Relaxed structures: Pm-3m FeCo(110) on Fm-3m NbN(100)

5 cells of FeCo(110) on 6 of NbN(100), with [1-1-2] along [01-3]; the film is strained by +4.5% and −1.5% in the plane and −1.6% along its normal. The learned potential PET-MAD placed the film on the substrate, for up to three pairs of terminations. DFT then relaxed up to 6 Å on each side of the interface, with the rest of the substrate held and the rest of the film rigid, and the same atoms of each slab alone.

The slab of Fm-3m NbN(100) alone (36 N and 36 Nb atoms), relaxed in r2SCAN+rVV10:
72
Lattice="3.1143 6.2286 0 -6.2286 6.2286 0 0 0 25.6" pbc="T T F"
N -3.106 3.116 7.15
N 0.008 3.116 7.15
N -6.221 6.23 7.15
N -3.106 6.23 7.15
N 0.008 6.23 7.15
N -3.106 9.345 7.15
Nb -1.551 1.557 7.425
Nb -4.666 4.672 7.425
Nb -1.551 4.672 7.425
Nb 1.563 4.672 7.425
Nb -4.666 7.786 7.425
Nb -1.551 7.786 7.425
Nb 0.001 0.001 9.348
Nb -3.113 3.116 9.348
Nb 0.001 3.116 9.348
Nb -3.114 6.23 9.348
Nb 0.001 6.23 9.348
Nb -3.114 9.344 9.348
N -1.556 1.559 9.536
N -4.67 4.673 9.536
N -1.556 4.673 9.536
N 1.558 4.673 9.536
N -4.67 7.788 9.536
N -1.556 7.788 9.536
N 0 0 11.701
Nb -1.557 1.557 11.701
N -3.114 3.114 11.701
N 0 3.114 11.701
Nb -4.671 4.671 11.701
Nb -1.557 4.671 11.701
Nb 1.557 4.671 11.701
N -3.114 6.229 11.701
N 0 6.229 11.701
Nb -4.671 7.786 11.701
Nb -1.557 7.786 11.701
N -3.114 9.343 11.701
Nb -0.127 0.14 13.825
Nb 0.005 3.028 13.842
Nb -3.24 3.256 13.824
Nb -3.112 6.14 13.841
Nb 0.127 6.264 13.834
Nb -2.991 9.376 13.833
N -1.686 1.728 13.935
N 1.582 4.627 13.944
N -1.49 4.67 13.925
N -4.803 4.839 13.935
N -1.532 7.741 13.943
N -4.606 7.782 13.927
N -0.074 6.299 16.04
N -3.178 9.422 16.041
Nb -1.5 1.504 16.135
N -3.043 3.053 16.058
N -0.059 3.19 16.059
Nb -4.605 4.626 16.134
N -6.151 6.175 16.061
N -3.17 6.309 16.056
Nb -1.623 4.723 16.155
Nb 1.514 4.751 16.176
Nb -4.727 7.844 16.157
Nb -1.603 7.863 16.177
Nb 0.072 3.171 18.134
Nb -0.004 6.195 18.124
Nb -3.044 6.285 18.133
Nb 3.074 6.255 18.136
Nb -3.121 9.305 18.125
Nb -0.039 9.369 18.134
N -1.559 1.593 18.386
N -4.677 4.705 18.381
N -1.559 4.66 18.474
N 1.594 4.686 18.518
N -4.676 7.771 18.478
N -1.521 7.8 18.518

The strained slab of Pm-3m FeCo(110) alone (30 Co and 30 Fe atoms), relaxed in r2SCAN+rVV10:
60
Lattice="3.1143 6.2286 0 -6.2286 6.2286 0 0 0 23.04" pbc="T T F"
Fe -1.725 1.889 6.532
Fe 0.766 3.135 6.532
Fe -3.594 5.626 6.532
Fe -1.102 6.872 6.532
Fe -2.971 10.609 6.532
Co -1.414 4.381 6.603
Co 1.078 5.627 6.603
Co -5.774 6.872 6.603
Co -3.282 8.118 6.603
Co -0.791 9.364 6.603
Co -0.481 2.514 8.52
Fe -2.66 3.76 8.499
Co -4.84 5.005 8.52
Fe -0.169 5.005 8.499
Co -2.349 6.251 8.52
Fe 2.322 6.251 8.499
Fe -4.529 7.497 8.499
Co 0.142 7.497 8.52
Fe -2.038 8.743 8.499
Co -4.218 9.988 8.52
Fe -1.725 1.889 10.51
Fe 0.766 3.135 10.51
Co -1.413 4.38 10.516
Fe -3.594 5.626 10.51
Co 1.078 5.626 10.516
Co -5.773 6.872 10.516
Fe -1.102 6.872 10.51
Co -3.282 8.117 10.516
Co -0.79 9.363 10.516
Fe -2.971 10.609 10.51
Co -0.48 2.513 12.503
Fe -2.66 3.759 12.503
Co -4.84 5.004 12.503
Fe -0.168 5.004 12.503
Co -2.348 6.25 12.503
Fe 2.323 6.25 12.503
Fe -4.528 7.496 12.503
Co 0.143 7.496 12.503
Fe -2.037 8.741 12.503
Co -4.217 9.987 12.503
Fe -1.726 1.89 14.47
Fe 0.766 3.136 14.47
Co -1.414 4.381 14.47
Fe -3.594 5.627 14.47
Co 1.077 5.627 14.47
Co -5.774 6.873 14.47
Fe -1.103 6.873 14.47
Co -3.283 8.118 14.47
Co -0.791 9.364 14.47
Fe -2.971 10.61 14.47
Co -0.48 2.513 16.437
Fe -2.66 3.759 16.437
Co -4.84 5.004 16.437
Fe -0.168 5.004 16.437
Co -2.348 6.25 16.437
Fe 2.323 6.25 16.437
Fe -4.528 7.496 16.437
Co 0.143 7.496 16.437
Fe -2.037 8.741 16.437
Co -4.217 9.987 16.437
